Relaxed surfaces of CsBa3Si4 (P21/m)

Miller indices refer to the conventional cell with roughly a = 8.2 Å, b = 5.1 Å, c = 12.7 Å, beta = 90.3°. A slab's termination, or an adsorbate's site, needn't be the most stable one. Unless it was free, the lattice is the bulk crystal's, which may come from another functional.

A (001) slab (6 Ba, 2 Cs and 8 Si atoms), relaxed in r2SCAN+rVV10:
16
Lattice="5.1045 0 0 0 8.0976 0 0 0 26.6411" pbc="T T F"
Cs 1.276 1.084 7.927
Ba 1.276 5.129 8.669
Si 3.828 3.136 9.663
Si 3.828 7.126 9.653
Si 3.828 1.078 10.978
Si 3.828 5.136 11.068
Ba 1.276 3.053 11.986
Ba 1.276 7.208 11.982
Ba 3.828 1.01 14.659
Ba 3.828 5.165 14.655
Si 1.276 3.082 15.574
Si 1.276 7.14 15.663
Si 1.276 1.092 16.988
Si 1.276 5.082 16.978
Ba 3.828 3.089 17.972
Cs 3.828 7.134 18.714

A (001) slab with Ba8Si8 beyond the crystal's formula (14 Ba, 2 Cs and 16 Si atoms), relaxed in r2SCAN+rVV10:
32
Lattice="8.0976 0 0 0 10.2091 0 0 0 26.6411" pbc="T T F"
Cs 1.084 8.929 7.947
Ba 1.079 3.836 8.639
Ba 5.126 3.835 8.612
Ba 5.125 8.929 8.693
Si 3.119 1.333 9.639
Si 7.137 1.335 9.64
Si 3.119 6.326 9.673
Si 7.136 6.324 9.67
Si 1.081 1.33 10.996
Si 5.128 1.284 11.029
Si 1.077 6.325 11.033
Si 5.13 6.375 11.065
Ba 3.055 8.928 11.947
Ba 7.2 8.935 11.948
Ba 3.098 3.833 12.048
Ba 7.157 3.825 12.05
Ba 1.061 1.279 14.591
Ba 5.12 1.271 14.593
Ba 1.019 6.379 14.693
Ba 5.163 6.386 14.694
Si 3.09 3.821 15.612
Si 7.137 3.775 15.645
Si 3.088 8.939 15.576
Si 7.141 8.989 15.608
Si 1.081 3.769 17.001
Si 5.099 3.771 17.002
Si 1.082 8.99 16.971
Si 5.099 8.988 16.968
Ba 3.093 6.385 17.948
Ba 3.092 1.269 18.029
Ba 7.14 1.269 18.002
Cs 7.134 6.384 18.694

A (001) slab with BaCs3Si4 beyond the crystal's formula (10 Ba, 6 Cs and 16 Si atoms), relaxed in r2SCAN+rVV10:
32
Lattice="8.0976 0 0 0 10.2091 0 0 0 26.6411" pbc="T T F"
Cs 1.079 8.944 7.864
Cs 1.078 3.818 8.02
Cs 5.125 3.825 7.986
Ba 5.126 8.942 8.658
Si 7.141 6.468 9.642
Si 3.113 1.195 9.693
Si 7.14 1.193 9.691
Si 3.112 6.464 9.652
Si 1.082 1.318 11.013
Si 1.07 6.337 10.962
Si 5.134 6.483 11.03
Si 5.122 1.166 11.081
Ba 3.131 3.841 11.886
Ba 7.119 3.814 11.876
Ba 3.024 8.918 12.023
Ba 7.229 8.945 12.02
Ba 0.989 6.369 14.621
Ba 5.194 6.396 14.618
Ba 1.099 1.29 14.766
Ba 5.087 1.264 14.755
Si 7.137 3.787 15.628
Si 3.096 3.938 15.56
Si 3.084 8.831 15.611
Si 7.148 8.977 15.679
Si 5.105 3.91 16.948
Si 1.079 3.912 16.95
Si 1.078 8.846 16.999
Si 5.106 8.85 16.989
Ba 3.092 6.372 17.983
Cs 7.14 1.286 18.621
Cs 3.094 1.28 18.655
Cs 7.139 6.37 18.777

A (001) slab with BaCs5Si4 beyond the crystal's formula (22 Ba, 12 Cs and 32 Si atoms), relaxed in r2SCAN+rVV10:
66
Lattice="5.1045 0 0 0 16.1953 0 0 0 43.7654" pbc="T T F"
Cs 3.828 5.434 7.32
Cs 3.828 13.092 9.298
Cs 1.276 0.959 10.198
Cs 1.276 9.087 10.222
Ba 1.276 4.993 11.012
Si 3.828 3.013 11.991
Si 3.828 6.996 11.967
Si 3.828 11.041 11.975
Si 3.828 15.17 11.956
Si 3.828 13.108 13.232
Si 3.828 0.953 13.298
Si 3.828 9.047 13.295
Si 3.828 5.014 13.412
Ba 1.276 11.13 14.185
Ba 1.276 15.074 14.162
Ba 1.276 2.923 14.311
Ba 1.276 7.092 14.304
Ba 3.828 0.902 16.937
Ba 3.828 9.007 16.936
Ba 3.828 5.051 16.994
Ba 3.828 13.152 16.952
Si 1.276 11.095 17.83
Si 1.276 2.996 17.883
Si 1.276 15.113 17.917
Si 1.276 7.017 17.961
Si 1.276 0.993 19.217
Si 1.276 9.118 19.213
Si 1.276 13.046 19.296
Si 1.276 4.947 19.353
Ba 3.828 2.93 20.392
Ba 3.828 11.053 20.361
Cs 3.828 7.082 20.748
Cs 3.828 15.146 20.739
Cs 1.276 0.774 23.018
Cs 1.276 8.905 23.027
Ba 1.276 4.927 23.373
Ba 1.276 12.998 23.404
Si 3.828 2.909 24.413
Si 3.828 6.863 24.548
Si 3.828 11.006 24.47
Si 3.828 14.934 24.553
Si 3.828 0.84 25.804
Si 3.828 8.938 25.849
Si 3.828 4.86 25.882
Si 3.828 12.957 25.935
Ba 1.276 2.805 26.771
Ba 1.276 6.954 26.828
Ba 1.276 10.899 26.813
Ba 1.276 15.044 26.83
Ba 3.828 0.765 29.461
Ba 3.828 4.934 29.455
Ba 3.828 8.978 29.603
Ba 3.828 12.922 29.581
Si 1.276 2.842 30.354
Si 1.276 6.903 30.467
Si 1.276 10.944 30.534
Si 1.276 15.005 30.471
Si 1.276 0.86 31.799
Si 1.276 4.843 31.775
Si 1.276 8.882 31.81
Si 1.276 13.011 31.79
Ba 3.828 2.863 32.753
Cs 3.828 14.964 33.544
Cs 3.828 6.897 33.568
Cs 1.276 10.96 34.467
Cs 1.276 2.422 36.445

A (001) slab with Cs4 beyond the crystal's formula (6 Ba, 6 Cs and 8 Si atoms), relaxed in r2SCAN+rVV10:
20
Lattice="5.1045 0 0 0 8.0976 0 0 0 31.652" pbc="T T F"
Cs 1.276 7.343 6.021
Cs 1.276 3.316 7.904
Ba 3.828 0.978 10.823
Ba 3.828 5.276 10.893
Si 1.276 3.145 11.766
Si 1.276 7.163 11.926
Si 1.276 1.172 13.153
Si 1.276 5.08 13.265
Ba 3.828 3.092 14.298
Cs 3.828 7.208 14.69
Cs 1.276 0.889 16.962
Ba 1.276 5.006 17.354
Si 3.828 3.018 18.387
Si 3.828 6.925 18.499
Si 3.828 0.934 19.726
Si 3.828 4.952 19.886
Ba 1.276 2.822 20.759
Ba 1.276 7.119 20.829
Cs 3.828 4.782 23.748
Cs 3.828 0.755 25.631
